Relaxed surfaces of LaHgAu2Cd8 (I41/amd)

Miller indices refer to the conventional cell with roughly a = 11.8 Å, c = 7.5 Å. A slab's termination, or an adsorbate's site, needn't be the most stable one. Unless it was free, the lattice is the bulk crystal's, which may come from another functional.

A (210) slab (16 Au, 64 Cd, 8 Hg and 8 La atoms), relaxed in RPBE with the first 42 atoms held:
96
Lattice="7.7013 0 0 0 27.1519 0 0 0 26.3363" pbc="T T F"
Cd 2.49 6.952 11.575
Cd 1.361 20.528 11.575
Cd 6.341 0.116 11.672
Cd 5.211 13.692 11.672
Cd 4.415 2.495 11.777
Cd 7.137 16.07 11.777
Au 1.925 4.073 11.893
La 2.888 10.861 11.893
Hg 6.739 10.861 11.893
Au 1.925 17.649 11.893
La 0.963 24.437 11.893
Hg 4.813 24.437 11.893
Cd 7.137 5.651 12.008
Cd 4.415 19.227 12.008
Cd 5.211 8.03 12.113
Cd 6.341 21.606 12.113
Cd 1.361 1.193 12.211
Cd 2.49 14.769 12.211
Cd 4.415 5.112 13.086
Cd 7.137 18.688 13.086
Au 3.851 0 13.25
Au 0 13.576 13.25
Cd 0.565 8.464 13.415
Cd 3.286 22.04 13.415
Cd 5.211 12.383 14.29
Cd 6.341 25.959 14.29
Cd 1.361 5.546 14.387
Cd 2.49 19.122 14.387
Cd 3.286 7.925 14.492
Cd 0.565 21.501 14.492
Hg 2.888 2.715 14.608
La 6.739 2.715 14.608
Au 5.776 9.503 14.608
Hg 0.963 16.291 14.608
La 4.813 16.291 14.608
Au 5.776 23.079 14.608
Cd 0.565 11.081 14.724
Cd 3.286 24.657 14.724
Cd 2.49 13.46 14.829
Cd 1.361 27.036 14.829
Cd 6.341 6.624 14.926
Cd 5.211 20.199 14.926
Au 6.813 3.662 8.125
Au 4.739 17.238 8.125
Hg 1.396 5.428 8.391
Hg 2.455 19.004 8.391
Cd 3.017 11.331 8.517
Cd 0.834 24.907 8.517
Cd 5.044 1.458 8.641
Cd 6.508 15.034 8.641
Cd 0.294 0.632 8.822
Cd 3.556 14.208 8.822
Cd 2.38 8.202 8.878
Cd 1.471 21.778 8.878
Cd 5.135 9.223 9.149
Cd 0.221 10.313 9.107
Cd 6.417 22.799 9.149
Cd 3.629 23.889 9.107
Cd 2.391 2.712 9.25
Cd 1.46 16.288 9.25
Au 5.692 12.198 9.254
Au 5.86 25.774 9.254
La 4.771 5.473 9.44
La 6.781 19.049 9.44
Au 7.303 7.528 9.885
Au 4.249 21.104 9.885
Cd 0.733 13.173 10.115
Cd 3.118 26.749 10.115
Cd 7.162 2.994 10.857
Cd 4.39 16.57 10.857
Cd 3.401 10.473 16.085
Cd 0.449 24.049 16.085
Cd 4.367 0.548 16.386
Cd 7.185 14.124 16.386
Au 1.208 1.971 16.87
Au 3.144 6.444 16.939
La 0.664 8.349 16.901
Au 2.642 15.547 16.87
Au 0.707 20.02 16.939
La 3.187 21.925 16.901
Cd 6.319 11.159 17.339
Cd 5.233 24.735 17.339
Cd 4.259 13.255 17.447
Cd 7.293 26.831 17.447
Cd 3.605 3.537 17.521
Cd 0.881 4.817 17.472
Cd 0.246 17.113 17.521
Cd 2.97 18.393 17.472
Cd 1.436 12.087 17.686
Cd 2.414 25.663 17.686
Cd 5.829 5.626 17.774
Cd 5.723 19.202 17.774
Hg 5.121 8.507 17.935
Hg 6.43 22.083 17.935
Cd 6.354 2.547 18.05
Cd 5.198 16.123 18.05
